Relaxed structures: amorphous Zn54In26Ge20 oxide

A learned potential made each cell by melting and quenching, and DFT then relaxed it at 0 K.

A cell of the glass, with its volume free (Ge9In12O60Zn24), relaxed in r2SCAN+rVV10:
105
Lattice="11.1253 0 0 0 11.1253 0 0 0 11.1253" pbc="T T T"
Zn 4.713 9.363 0.029
Zn 0.065 9.825 0.043
O 0.092 5.286 0.226
In 9.902 3.649 0.374
Zn 4.356 6.287 0.493
O 2.874 1.855 0.641
Zn 4.552 2.934 0.732
O 3.627 4.581 0.688
Ge 10.52 6.832 0.658
Ge 1.14 1.487 0.774
In 8.064 8.946 0.751
O 5.171 11.057 0.842
Zn 8.968 0.501 1.214
Zn 2.176 8.156 1.44
O 9.8 9.863 1.412
O 6.374 2.173 1.459
O 8.386 4.604 1.606
O 0.599 3.048 1.692
In 1.891 4.563 1.731
In 6.822 5.985 1.743
O 9.1 2.242 1.854
O 0.414 0.589 2.143
Ge 5.654 0.578 2.43
Ge 7.566 3.194 2.432
O 1.938 6.494 2.448
O 4.947 6.852 2.356
O 10.235 6.982 2.37
O 7.515 7.851 2.499
O 7.414 0.111 2.809
O 1.464 9.102 2.899
O 6.305 4.364 3.045
Zn 10.853 10.034 3.04
Zn 10.844 2.016 3.261
O 4.921 10.318 3.389
O 5.006 1.759 3.597
O 2.914 4.223 3.679
Zn 0.549 7.406 3.682
In 5.721 8.436 3.671
In 3.481 6.277 3.914
Zn 2.915 9.728 4.008
Zn 4.786 3.63 4.101
Zn 8.774 7.403 4.052
O 7.995 2.62 4.176
O 9.732 0.354 4.402
Ge 8.026 0.813 4.354
O 10.966 3.424 4.47
O 10.246 8.67 4.5
O 3.857 8.148 4.655
O 2.556 0.284 4.816
Zn 1.489 4.028 5.045
Zn 4.489 0.626 5.079
Zn 9.313 3.924 5.179
O 7.003 7.789 5.155
O 4.877 5.328 5.344
O 8.6 5.722 5.29
O 1.436 6.432 5.284
O 6.921 0.364 5.595
Zn 6.703 5.898 5.863
In 10.387 10.13 6.019
O 4.569 2.225 6.456
O 1.229 9.109 6.493
O 2.391 4.043 6.708
O 4.322 10.514 6.732
Ge 1.263 7.383 6.756
Zn 7.432 8.601 6.788
In 2.288 10.96 6.785
O 0.355 0.479 6.993
Zn 6.336 1.504 7.036
Zn 9.441 5.927 7.131
O 9.726 4.009 7.201
In 3.974 5.605 7.224
O 8.832 9.748 7.279
Ge 3.338 2.827 7.574
O 7.108 3.108 7.703
O 10.97 7.029 7.716
O 5.987 5.729 7.881
O 2.594 7.049 7.951
O 5.868 8.535 8.022
O 8.337 7.196 8.09
Ge 5.162 10.109 8.202
Ge 8.77 3.079 8.326
O 9.288 1.428 8.433
O 2.531 1.46 8.366
O 6.446 0.166 8.519
O 3.993 4.054 8.674
Zn 9.797 8.319 8.737
Zn 8.439 10.834 8.886
In 0.143 0.793 9.004
In 6.042 3.995 9.335
In 6.734 7.073 9.366
O 10.322 10.008 9.448
O 3.998 10.233 9.514
Zn 2.088 7.526 9.73
O 8.453 3.807 9.902
O 5.209 2.222 10.122
Zn 3.387 0.869 10.158
Zn 6.394 0.849 10.617
O 11.062 2.093 10.611
O 1.41 0.022 10.706
O 6.101 5.589 10.806
O 9.133 7.397 10.829
O 7.945 10.906 10.852
O 6.33 8.342 10.959
O 0.718 7.927 11.095
O 3.41 7.887 11.101

A cell of the glass, with its volume free (Ge9In10O56Zn23), relaxed in r2SCAN+rVV10:
98
Lattice="10.811 0 0 0 10.811 0 0 0 10.811" pbc="T T T"
Zn 2.715 5.652 0.143
O 3.426 1.323 0.233
O 2.024 3.812 0.331
Ge 7.382 7.847 0.432
Zn 6.873 2.234 1.131
O 7.61 4.101 1.093
O 0.413 0.915 1.186
Zn 0.382 4.063 1.212
O 6.038 7.124 1.288
O 2.33 9.318 1.346
Zn 5.933 5.061 1.553
In 3.372 2.883 1.653
O 8.125 0.806 1.759
O 8.353 8.636 1.785
O 3.074 6.664 1.851
O 10.669 7.027 1.867
In 4.429 8.381 1.864
O 5.361 2.914 2.047
Zn 9.799 1.576 2.35
O 5.291 10.208 2.269
Zn 1.558 7.729 2.417
O 10.225 3.433 2.656
In 1.458 10.767 2.736
Ge 9.302 7.564 2.851
O 2.444 4.192 3.113
O 2.797 1.488 3.179
In 7.184 10.448 3.253
O 5.53 5.159 3.449
O 8.309 6.209 3.36
Zn 4.362 0.491 3.579
In 3.566 5.793 3.776
O 1.692 9.019 3.834
Zn 5.789 3.16 3.913
O 4.476 7.687 3.9
O 0.178 1.158 4.01
In 9.135 4.452 4.09
Zn 6.443 6.777 4.053
In 1.37 2.927 4.34
O 9.761 8.429 4.285
O 6.862 8.704 4.386
O 6.056 1.058 4.458
O 7.549 3.448 4.877
O 8.592 0.081 5.116
O 0.007 4.357 5.227
Zn 4.936 8.99 5.184
Zn 0.579 8.778 5.303
O 3.76 10.518 5.432
O 4.597 3.158 5.51
Zn 8.356 9.053 5.554
Zn 7.8 1.707 5.738
Zn 10.384 0.689 5.763
O 2.961 5.876 5.777
O 6.51 5.999 6.026
In 4.834 1.248 6.414
O 1.903 2.727 6.38
Zn 6.202 4.079 6.393
O 0.45 7.209 6.543
Zn 3.279 4.068 6.698
O 0.587 10.147 6.746
O 5.87 8.771 6.928
O 9.568 2.112 6.988
O 8.419 7.749 7.045
Zn 2.55 10.204 7.041
Ge 2.137 6.696 7.096
O 6.574 2.151 7.191
Ge 6.675 7.243 7.204
In 0.353 3.905 7.255
O 2.903 8.199 7.574
Ge 9.879 6.868 7.673
O 9.553 5.198 7.843
O 4.787 4.349 7.919
O 4.117 0.13 8.116
O 1.829 5.298 8.103
Zn 4.664 8.904 8.425
Zn 10.68 9.698 8.547
Ge 9.675 1.812 8.733
O 5.872 6.918 8.77
O 0.517 2.379 8.912
Zn 6.815 2.489 9.004
O 10.226 7.896 9.038
O 9.371 0.166 9.237
O 7.06 4.503 9.248
Ge 5.442 5.242 9.234
O 1.527 10.161 9.512
O 8.683 2.765 9.816
Zn 4.697 0.316 10.072
O 7.094 9.157 10.178
O 6.391 1.2 10.324
O 1.739 7.261 10.303
O 4.127 9.041 10.281
In 1.558 1.403 10.352
Ge 2.355 8.905 10.427
Ge 8.468 4.634 10.451
O 10.222 4.863 10.567
O 8.362 6.525 10.615
Zn 10.555 6.809 10.656
Zn 7.952 10.788 10.656
O 4.629 5.102 10.752

A cell of the glass, with its volume free (Ge8In12O57Zn23), relaxed in r2SCAN+rVV10:
100
Lattice="10.7951 0 0 0 10.7951 0 0 0 10.7951" pbc="T T T"
O 7.399 4.892 0.031
O 2.275 3.322 0.415
O 10.09 3.783 0.428
In 8.319 10.306 0.567
In 5.084 9.233 0.725
O 6.358 0.13 0.768
O 6.042 2.774 0.843
Zn 8.225 3.326 0.832
In 1.939 7.378 0.783
In 0.463 2.097 0.874
In 7.784 6.9 0.87
O 4.037 7.433 0.881
O 10.699 7.571 0.921
Zn 10.419 5.481 1.239
O 1.384 0.153 1.344
Zn 5.479 4.572 1.358
O 9.274 1.224 1.53
Ge 2.291 4.098 1.974
O 8.27 8.798 1.959
Zn 5.828 1.432 2.133
O 1.445 5.653 2.134
O 6.282 6.139 2.253
O 9.028 6.147 2.427
O 3.898 4.447 2.505
O 2.067 8.441 2.654
O 1.327 2.84 2.792
O 8.213 3.364 2.82
Zn 4.763 7.194 2.826
Zn 9.875 7.959 2.869
O 5.247 9.171 2.921
Ge 1.353 10.024 2.864
Ge 8.727 1.739 3.162
Zn 7.117 9.643 3.251
O 4.443 1.216 3.37
O 7.227 0.853 3.523
O 10.504 9.822 3.455
In 7.712 5.256 3.763
Zn 1.737 6.773 3.94
Zn 2.499 1.875 3.973
O 2.262 10.724 4.235
O 5.945 4.318 4.361
O 3.648 6.818 4.369
O 9.825 1.593 4.521
Zn 4.072 4.887 4.456
O 10.677 7.158 4.554
In 4.339 10.217 4.579
In 5.488 2.367 4.837
O 8.135 9.138 4.81
O 3.453 3.053 5.139
O 9.248 4.637 5.279
O 1.394 5.109 5.319
O 7.018 6.521 5.416
In 9.832 10.353 5.404
Ge 10.586 5.761 5.64
O 5.398 8.761 5.789
Ge 7.117 8.197 5.881
O 4.931 0.793 6.122
In 9.079 2.701 6.229
O 6.996 2.912 6.27
Zn 6.274 4.838 6.402
Zn 2.552 4.046 6.505
In 4.092 7.178 6.474
O 4.317 5.142 6.667
O 8.607 0.665 6.776
O 1.333 1.837 6.845
O 0.092 9.555 6.931
O 2.116 7.47 7.088
Zn 3.23 1.251 7.176
Zn 6.607 1.32 7.308
O 3.052 10.038 7.344
O 10.436 6.122 7.371
O 7.814 8.44 7.447
Ge 1.586 9.08 7.627
O 9.874 3.311 8.079
O 7.14 5.358 8.146
Zn 8.302 10.187 8.206
Ge 0.696 2.573 8.299
O 1.741 4.059 8.306
Zn 1.322 6.077 8.324
O 4.972 7.682 8.365
Zn 4.739 9.639 8.364
Zn 9.202 5.254 8.607
O 6.322 10.738 8.618
O 3.924 2.15 8.757
Zn 7.041 7.376 8.843
O 6.843 2.651 9.05
Ge 6.488 4.306 9.429
O 1.303 8.967 9.406
Zn 3.221 3.769 9.595
O 0.848 1.457 9.665
O 9.397 10.015 9.732
Zn 4.19 6.672 9.788
O 8.937 6.818 9.75
O 2.309 6.176 9.918
Zn 10.231 8.269 9.896
In 5.389 1.353 10.001
O 4.87 4.81 9.993
O 3.936 10.398 10.215
Zn 2.002 10.675 10.204
O 6.651 8.245 10.55

A cell of the glass, with its volume free (Ge9In10O56Zn23), relaxed in r2SCAN+rVV10:
98
Lattice="10.6724 0 0 0 10.6724 0 0 0 10.6724" pbc="T T T"
Zn 5.104 0.77 0.162
Ge 0.557 2.64 0.231
O 7.491 4.723 0.22
O 10.079 9.378 0.195
In 1.507 10.254 0.268
O 3.245 0.622 0.484
O 5.718 2.62 0.451
Zn 4.312 6.6 0.473
O 6.243 10.088 1.084
Zn 7.767 2.915 1.181
O 2.368 6.284 1.242
O 3.874 8.4 1.282
O 8.554 1.163 1.48
O 0.906 1.364 1.52
O 0.782 3.991 1.517
O 8.155 7.899 1.495
In 7.102 6.121 1.753
O 1.166 8.836 1.877
Zn 5.259 3.616 2.101
O 5.004 5.581 2.05
Zn 2.814 1.374 2.228
Zn 2.573 4.701 2.222
Ge 2.524 7.812 2.212
Zn 9.893 8.494 2.229
Zn 4.932 9.522 2.479
Zn 7.63 10.458 2.483
Zn 10.075 1.101 2.772
O 3.484 3.113 2.756
O 9.144 5.098 2.769
O 6.908 3.156 2.984
Ge 10.583 4.191 3.057
O 3.217 10.38 3.227
O 9.42 10.103 3.397
O 10.223 2.663 3.838
O 6.34 0.202 3.897
O 1.375 4.816 3.918
O 6.914 6.119 3.899
O 2.786 7.279 3.851
Zn 4.891 6.554 4.142
O 10.16 7.613 4.106
O 5.355 8.466 4.096
Zn 7.905 4.414 4.202
Zn 6.457 2.011 4.539
Zn 8.293 7.236 4.518
Zn 1.096 6.681 4.596
O 2.014 1.51 4.828
In 3.116 3.388 4.832
Ge 2.736 10.556 4.896
Zn 10.16 9.402 5.031
Ge 6.004 9.716 5.222
O 4.213 5.155 5.415
O 4.774 2.362 5.503
Zn 0.472 2.721 5.608
O 9.852 4.498 5.638
O 7.519 8.78 5.58
O 7.29 3.39 5.726
O 1.468 9.595 5.73
O 4.236 10.188 5.858
Zn 5.582 4.069 6.448
O 6.599 0.417 6.535
O 8.748 6.836 6.516
O 1.954 3.758 6.64
O 1.005 6.569 6.709
O 10.08 1.72 6.841
Ge 10.091 5.733 6.852
O 9.684 9.484 6.935
O 3.752 7.47 7.114
In 4.374 1.184 7.214
In 8.696 3.178 7.201
In 2.991 5.503 7.196
Zn 2.12 8.406 7.195
Ge 8.275 8.419 7.276
In 0.436 0.199 7.749
O 2.382 0.899 7.75
O 6.24 5.202 7.927
O 6.673 8.629 8.049
O 4.363 3.152 8.123
Ge 6.93 0.594 8.268
Zn 2.381 2.746 8.347
O 9.677 4.753 8.253
In 5.356 7.026 8.372
O 7.322 2.324 8.532
O 5.324 0.357 8.926
O 1.14 8.917 8.896
O 8.866 7.808 8.965
O 8.118 10.446 9.244
O 3.525 5.803 9.301
In 5.92 3.814 9.45
O 0.394 1.045 9.736
Ge 10.426 8.079 9.723
O 1.712 3.548 9.909
Zn 9.273 5.019 10.15
Zn 1.785 5.502 10.173
O 0.08 6.429 10.236
Zn 9.233 0.773 10.432
O 5.994 7.142 10.362
In 7.285 8.774 10.409
O 9.549 3.06 10.571

A cell of the glass, with its volume free (Ge8In12O57Zn23), relaxed in r2SCAN+rVV10:
100
Lattice="10.923 0 0 0 10.923 0 0 0 10.923" pbc="T T T"
O 8.491 2.524 0.238
Ge 4.438 3.978 0.245
O 3.126 9.149 0.381
In 3.944 7.266 0.49
O 1.943 6.594 0.624
O 2.155 0.717 0.841
In 8.727 4.452 0.965
Zn 7.22 9.284 0.995
O 4.551 2.421 1.155
O 10.372 0.104 1.415
O 10.787 4.85 1.435
O 4.38 5.228 1.534
O 7.311 0.219 1.639
Zn 9.094 1.373 1.617
Zn 6.429 1.944 1.611
O 5.639 8.14 1.568
Ge 3.113 1.657 1.913
O 0.653 8.659 1.944
O 7.068 3.757 2.154
Zn 6.273 5.512 2.158
O 8.128 6.164 2.188
In 2.425 9.814 2.252
In 0.778 6.682 2.462
O 2.311 3.01 2.667
O 8.274 8.88 2.722
O 3.912 0.407 2.875
Zn 10.344 9.854 2.94
Zn 0.478 3.715 2.975
Zn 3.412 4.586 3.196
O 3.289 8.027 3.15
Ge 5.035 8.08 3.229
O 9.725 2.682 3.317
Ge 8.502 7.283 3.462
O 1.666 5.343 3.722
O 5.602 6.477 3.677
In 7.311 10.601 3.735
O 6.52 1.624 3.767
O 1.279 10.636 3.832
Zn 7.761 3.142 3.861
O 10.216 7.216 3.929
O 5.704 9.312 4.276
Zn 4.831 1.087 4.536
O 9.232 10.674 4.562
Zn 10.144 1.515 4.783
O 4.08 4.683 5.034
O 7.886 7.027 5.102
Zn 2.748 6.296 5.223
O 3.1 1.545 5.339
Ge 2.002 0.154 5.375
O 7.362 4.099 5.48
In 5.985 5.82 5.595
O 5.652 0.299 6.121
Zn 3.323 3.324 6.143
In 9.878 6.983 6.08
O 4.291 7.262 6.132
O 0.497 0.667 6.166
O 2.794 9.748 6.214
O 9.988 4.85 6.294
O 1.204 6.585 6.367
In 5.004 9.238 6.385
Zn 9.598 10.384 6.448
O 9.399 2.164 6.511
Ge 8.662 3.761 6.641
O 10.596 8.796 6.931
Zn 1.595 8.377 7.094
O 1.719 3.368 7.309
Zn 0.763 4.994 7.356
O 6.9 8.728 7.397
Zn 0.409 1.933 7.615
O 5.991 5.789 7.624
O 4.543 3.132 7.732
In 4.959 1.108 7.888
O 8.889 6.758 7.981
Zn 4.154 6.902 8.118
O 7.972 3.583 8.25
O 8.804 10.557 8.275
Zn 6.076 4.075 8.481
O 4.996 9.921 8.542
O 2.659 7.997 8.647
O 3.016 0.979 8.68
Ge 6.994 10.006 8.667
Zn 2.798 2.849 8.863
Zn 10.179 9.269 8.881
In 6.976 7.059 8.992
O 6.725 0.843 9.08
In 8.631 1.784 9.198
O 0.115 5.121 9.238
O 10.698 1.809 9.378
Ge 9.739 6.284 9.443
In 2.996 9.971 9.389
O 0.881 9.953 9.7
O 5.057 6.711 9.826
O 7.347 8.925 10.053
O 10.283 7.774 10.15
O 8.297 5.758 10.314
O 2.845 3.947 10.414
O 5.929 3.923 10.367
Zn 0.441 0.619 10.77
Zn 1.209 4.944 10.848
Zn 1.079 8.341 10.888

A cell of the glass, with its volume free (Ge9In12O60Zn24), relaxed in r2SCAN+rVV10:
105
Lattice="11.1204 0 0 0 11.1204 0 0 0 11.1204" pbc="T T T"
Zn 2.354 1.287 0.146
O 4.301 0.868 0.244
In 10.197 6.057 0.18
O 1.206 6.357 0.174
Zn 10.236 0.898 0.272
O 10.854 4.094 0.851
Ge 4.942 10.449 0.877
O 3.689 5.295 0.957
O 0.741 0.875 1.133
Zn 8.994 9.202 1.077
Zn 6.516 4.31 1.233
O 8.429 5.334 1.152
O 7.382 8.012 1.15
In 1.783 4.364 1.303
O 3.461 9.558 1.285
O 7.729 2.529 1.42
Zn 9.291 3.5 1.833
O 5.118 3.081 1.851
Zn 1.411 7.107 1.882
Ge 7.712 6.625 2.169
O 5.96 10.738 2.279
O 6.213 5.814 2.517
Zn 4.337 6.289 2.493
In 6.332 1.578 2.711
O 2.444 2.838 2.652
O 1.267 8.748 2.685
O 9.366 9.781 2.846
Zn 1.36 1.207 2.882
Ge 2.887 9.399 2.919
O 1.19 5.554 3.03
Ge 4.038 3.328 3.227
O 8.969 6.835 3.35
O 3.9 8.022 3.488
O 9.973 3.681 3.573
O 2.633 10.94 3.705
Zn 10.788 8.935 3.773
O 3.863 4.932 3.903
Zn 10.537 5.63 3.903
Zn 8.091 10.301 4.1
O 7.65 1.041 4.258
O 4.837 2.227 4.336
O 0.646 1.673 4.635
O 7.368 3.774 4.832
Zn 2.079 4.968 4.809
Ge 10.621 2.934 5.006
O 10.84 7.295 4.986
Zn 3.912 7.536 5.316
Zn 8.935 7.476 5.297
O 0.257 9.865 5.385
Ge 7.64 2.178 5.619
O 7.146 6.662 5.644
In 1.846 0.114 5.696
O 11.085 4.504 5.716
O 8.263 9.356 5.819
O 2.445 6.528 5.943
O 9.396 2.141 6.084
Ge 7.025 4.971 6.098
O 2.764 9.27 6.316
O 2.611 3.69 6.421
In 4.565 2.724 6.452
In 0.954 7.926 6.568
O 5.402 4.748 6.73
O 3.28 1.057 6.781
O 6.487 1.913 6.844
In 9.968 10.364 6.791
O 4.951 7.798 6.99
In 7.149 8.097 7.33
O 0.473 0.668 7.436
O 8.165 4.531 7.382
O 9.196 7.224 7.439
Zn 2.31 5.234 7.491
In 10.215 5.263 7.59
Ge 3.896 9.11 7.696
O 5.138 10.264 7.946
O 8.819 0.334 8.086
Zn 10.043 1.875 8.142
In 2.027 2.226 8.068
Zn 4.987 6.08 8.088
O 0.827 6.396 8.129
O 11.107 9.149 8.137
O 0.239 3.379 8.294
O 4.16 2.682 8.71
Zn 1.332 10.284 8.824
O 6.564 6.76 9.026
O 2.758 8.671 8.97
O 3.441 5.628 9.072
Zn 9.74 8.112 9.092
O 7.834 9.133 9.067
In 4.655 0.691 9.215
Zn 7.604 5.088 9.262
O 2.4 0.547 9.444
Ge 7.943 10.849 9.497
O 9.53 5.132 9.593
Zn 2.078 6.961 9.687
O 6.708 0.93 9.765
O 9.501 2.168 10.109
Zn 10.941 3.535 10.148
In 4.142 4.058 10.351
O 6.349 4.058 10.391
Zn 7.58 2.46 10.546
Zn 6.621 8.064 10.47
O 5.591 9.643 10.624
O 2.181 3.197 10.684
O 9.975 8.045 10.968
O 8.885 10.739 10.995
